Relaxed structures from a DFT study of the aqueous cleavage of the Ge-Si bond of GeH2(SiH3)-SiH3 (a cluster model of SiGe) by water (helped by HF); 3 further explicit waters

They can include metastable forms and fragments. Learned potentials proposed many of the starting structures.

The reactants' complex (1 F, 1 Ge, 17 H, 4 O and 2 Si atoms, singlet), relaxed in B3LYP-D4 in a continuum of water:
25
pbc="F F F"
Si -1.096 0.748 -2.826
Ge -1.56 -0.765 -1.034
Si 0.047 -2.533 -0.935
O 2.105 -0.761 1.9
F -0.905 2.019 2.53
O -0.447 -0.669 2.901
O -0.042 2.6 0.362
O 1.996 0.996 -0.168
H -1.967 1.95 -2.754
H 0.323 1.186 -2.779
H -1.332 0.073 -4.13
H -2.965 -1.377 -1.24
H -1.588 0 0.303
H -0.04 -3.265 0.356
H -0.196 -3.497 -2.041
H 1.423 -1.993 -1.082
H 2.316 -1.675 1.656
H 1.186 -0.796 2.269
H -0.529 2.282 1.606
H -0.659 0.283 2.793
H -1.032 -1.116 2.268
H 0.31 3.504 0.352
H 0.731 1.999 0.137
H 2.051 0.307 0.546
H 1.869 0.502 -0.992

The products' complex (1 F, 1 Ge, 17 H, 4 O and 2 Si atoms, singlet), relaxed in B3LYP-D4 in a continuum of water:
25
pbc="F F F"
Si -0.137 -0.128 -2.143
Ge -0.561 -1.972 -0.671
Si 3.528 -1.083 -0.206
O -3.238 0.464 0.282
F -0.011 -0.397 2.572
O 0.658 1.961 1.385
O -1.376 -1.339 0.871
O -1.649 2.653 0.077
H 0.542 -0.644 -3.359
H -1.425 0.5 -2.525
H 0.73 0.869 -1.473
H -1.544 -3.013 -1.238
H 0.692 -2.658 -0.103
H 2.578 -0.259 0.58
H 3.714 -2.397 0.456
H 4.834 -0.384 -0.297
H -3.877 0.604 0.998
H -2.71 1.304 0.232
H 2.983 -1.29 -1.571
H 1.331 1.732 0.725
H 0.467 1.113 1.844
H -0.614 -0.827 1.816
H -2.116 -0.691 0.678
H -0.808 2.433 0.554
H -1.988 3.448 0.516
